Relaxed crystal structures

CsTh2Te6 (Amm2), relaxed in PBE:
{"group": "Amm2", "cell": {"a": 6.185, "b": 4.465, "c": 25.6}, "sites": [["Cs", "2a", 0, 0, 0.5], ["Th", "2a", 0, 0, 0.3139], ["Th", "2b", 0.5, 0, 0.6802], ["Te", "2a", 0, 0, 0.7244], ["Te", "2b", 0.5, 0, 0.2697], ["Te", "4c", 0.2485, 0, 0.8835], ["Te", "4c", 0.2532, 0, 0.1108]]}

KTh2Te6 (Amm2), relaxed in PBE:
{"group": "Amm2", "cell": {"a": 6.185, "b": 4.436, "c": 24.201}, "sites": [["K", "2a", 0, 0, 0.5], ["Th", "2a", 0, 0, 0.3175], ["Th", "2b", 0.5, 0, 0.6759], ["Te", "2a", 0, 0, 0.7224], ["Te", "2b", 0.5, 0, 0.271], ["Te", "4c", 0.2487, 0, 0.8917], ["Te", "4c", 0.2532, 0, 0.102]]}

CsTh3As4 (R-3m), relaxed in PBE:
{"group": "R-3m", "cell": {"a": 4.336, "c": 46.486}, "sites": [["Cs", "3b", 0, 0, 0.5], ["Th", "3a", 0, 0, 0], ["Th", "6c", 0, 0, 0.2571], ["As", "6c", 0, 0, 0.108], ["As", "6c", 0, 0, 0.37]]}

RbTh3As4 (R-3m), relaxed in PBE:
{"group": "R-3m", "cell": {"a": 4.329, "c": 45.336}, "sites": [["Rb", "3b", 0, 0, 0.5], ["Th", "3a", 0, 0, 0], ["Th", "6c", 0, 0, 0.255], ["As", "6c", 0, 0, 0.1109], ["As", "6c", 0, 0, 0.3711]]}

CsTh3Sb4 (R-3m), relaxed in PBE:
{"group": "R-3m", "cell": {"a": 4.576, "c": 49.457}, "sites": [["Cs", "3b", 0, 0, 0.5], ["Th", "3a", 0, 0, 0], ["Th", "6c", 0, 0, 0.2574], ["Sb", "6c", 0, 0, 0.1094], ["Sb", "6c", 0, 0, 0.3703]]}

CsTh4As5 (R-3m), relaxed in PBE:
{"group": "R-3m", "cell": {"a": 4.322, "c": 56.803}, "sites": [["Cs", "3b", 0, 0, 0.5], ["Th", "6c", 0, 0, 0.0926], ["Th", "6c", 0, 0, 0.304], ["As", "3a", 0, 0, 0], ["As", "6c", 0, 0, 0.2147], ["As", "6c", 0, 0, 0.3936]]}

CsLuTh3As5 (R3m), relaxed in PBE:
{"group": "R3m", "cell": {"a": 4.278, "c": 56.272}, "sites": [["As", "3a", 0, 0, 0], ["Th", "3a", 0, 0, 0.0881], ["As", "3a", 0, 0, 0.212], ["Th", "3a", 0, 0, 0.3029], ["As", "3a", 0, 0, 0.3887], ["Cs", "3a", 0, 0, 0.4965], ["As", "3a", 0, 0, 0.6053], ["Lu", "3a", 0, 0, 0.6945], ["As", "3a", 0, 0, 0.7816], ["Th", "3a", 0, 0, 0.9054]]}

RbTh4As5 (R-3m), relaxed in PBE:
{"group": "R-3m", "cell": {"a": 4.319, "c": 55.628}, "sites": [["Rb", "3b", 0, 0, 0.5], ["Th", "6c", 0, 0, 0.0946], ["Th", "6c", 0, 0, 0.3034], ["As", "3a", 0, 0, 0], ["As", "6c", 0, 0, 0.2121], ["As", "6c", 0, 0, 0.3949]]}

CsTh2Pa2As5 (R-3m), relaxed in PBE:
{"group": "R-3m", "cell": {"a": 4.237, "c": 56.327}, "sites": [["Cs", "3b", 0, 0, 0.5], ["Th", "6c", 0, 0, 0.0908], ["Pa", "6c", 0, 0, 0.3055], ["As", "3a", 0, 0, 0], ["As", "6c", 0, 0, 0.2151], ["As", "6c", 0, 0, 0.3907]]}
